Relaxed structures from a DFT study of AlHCl2 adsorbed on Rh(111)

They can include metastable forms and reference structures, such as a clean host or a free molecule. Learned potentials proposed many of the starting structures, and made any amorphous part.

A slab (AlCl2HRh64), relaxed in rev-vdW-DF2 with the first 32 atoms held:
68
Lattice="10.7803 0 0 -5.3901 9.336 0 0 0 22.5" pbc="T T F"
Rh 0 1.556 6
Rh 2.695 1.556 6
Rh 5.39 1.556 6
Rh 8.085 1.556 6
Rh -1.347 3.89 6
Rh 1.347 3.89 6
Rh 4.043 3.89 6
Rh 6.738 3.89 6
Rh -2.695 6.224 6
Rh 0 6.224 6
Rh 2.695 6.224 6
Rh 5.39 6.224 6
Rh -4.043 8.558 6
Rh -1.348 8.558 6
Rh 1.348 8.558 6
Rh 4.043 8.558 6
Rh 1.347 0.778 8.2
Rh 4.043 0.778 8.2
Rh 6.738 0.778 8.2
Rh 9.433 0.778 8.2
Rh 0 3.112 8.2
Rh 2.695 3.112 8.2
Rh 5.39 3.112 8.2
Rh 8.085 3.112 8.2
Rh -1.347 5.446 8.2
Rh 1.347 5.446 8.2
Rh 4.043 5.446 8.2
Rh 6.738 5.446 8.2
Rh -2.695 7.78 8.2
Rh 0 7.78 8.2
Rh 2.695 7.78 8.2
Rh 5.39 7.78 8.2
Rh 2.691 4.666 10.344
Rh 2.689 0.003 10.367
Rh 5.393 0.001 10.381
Rh 10.775 0.004 10.362
Rh 1.338 2.337 10.37
Rh 4.041 2.339 10.365
Rh 6.739 2.332 10.364
Rh 9.426 2.333 10.362
Rh -0.003 4.678 10.364
Rh 5.38 4.683 10.366
Rh 8.078 4.674 10.363
Rh -1.348 7.007 10.364
Rh 1.349 7.019 10.387
Rh 4.03 7.017 10.382
Rh 6.723 7.009 10.368
Rh 2.689 9.331 10.395
Rh 0.005 1.582 12.531
Rh 2.689 1.569 12.53
Rh 5.372 1.583 12.527
Rh 8.071 1.597 12.526
Rh -1.359 3.902 12.527
Rh 1.341 3.901 12.528
Rh 4.03 3.899 12.527
Rh 6.727 3.903 12.526
Rh -2.706 6.23 12.529
Rh -0.02 6.216 12.531
Rh 2.681 6.195 12.543
Rh -4.032 8.568 12.529
Rh -1.374 8.564 12.526
Rh 5.392 6.219 12.551
Rh 1.311 8.571 12.627
Rh 4.074 8.598 12.633
H 4.348 9.044 14.162
Al 3.172 7.459 14.599
Cl 1.273 8.572 15.09
Cl 4.07 6.697 16.347

A slab (AlCl2HRh64), relaxed in rev-vdW-DF2 with the first 32 atoms held:
68
Lattice="10.7803 0 0 -5.3901 9.336 0 0 0 22.5" pbc="T T F"
Rh 0 1.556 6
Rh 2.695 1.556 6
Rh 5.39 1.556 6
Rh 8.085 1.556 6
Rh -1.347 3.89 6
Rh 1.347 3.89 6
Rh 4.043 3.89 6
Rh 6.738 3.89 6
Rh -2.695 6.224 6
Rh 0 6.224 6
Rh 2.695 6.224 6
Rh 5.39 6.224 6
Rh -4.043 8.558 6
Rh -1.348 8.558 6
Rh 1.348 8.558 6
Rh 4.043 8.558 6
Rh 1.347 0.778 8.2
Rh 4.043 0.778 8.2
Rh 6.738 0.778 8.2
Rh 9.433 0.778 8.2
Rh 0 3.112 8.2
Rh 2.695 3.112 8.2
Rh 5.39 3.112 8.2
Rh 8.085 3.112 8.2
Rh -1.347 5.446 8.2
Rh 1.347 5.446 8.2
Rh 4.043 5.446 8.2
Rh 6.738 5.446 8.2
Rh -2.695 7.78 8.2
Rh 0 7.78 8.2
Rh 2.695 7.78 8.2
Rh 5.39 7.78 8.2
Rh 8.08 0.003 10.346
Rh 5.379 0.002 10.365
Rh 1.344 2.331 10.363
Rh 4.037 2.337 10.367
Rh 6.73 2.342 10.365
Rh 9.431 2.335 10.364
Rh -0.006 4.671 10.357
Rh 2.696 4.672 10.363
Rh 5.391 4.681 10.37
Rh 8.076 4.672 10.369
Rh -4.038 6.999 10.414
Rh -1.356 7.008 10.369
Rh 1.346 7.003 10.364
Rh 4.047 7.01 10.363
Rh -2.707 9.329 10.371
Rh 5.386 9.328 10.364
Rh 0.002 1.566 12.53
Rh 2.69 1.564 12.536
Rh 5.383 1.56 12.53
Rh 8.073 1.564 12.524
Rh -1.337 3.853 12.518
Rh 1.349 3.889 12.523
Rh 4.033 3.89 12.536
Rh 6.721 3.876 12.528
Rh 0.038 6.233 12.518
Rh 2.687 6.217 12.531
Rh -1.344 8.579 12.528
Rh 1.335 8.565 12.524
Rh 3.967 8.601 12.534
Rh -2.618 6.179 12.612
Rh 5.362 6.189 12.627
Rh -4.027 8.598 12.628
H 5.263 7.837 13.486
Al -4.024 6.988 14.587
Cl -2.112 5.879 15.024
Cl 5.885 7.488 16.437
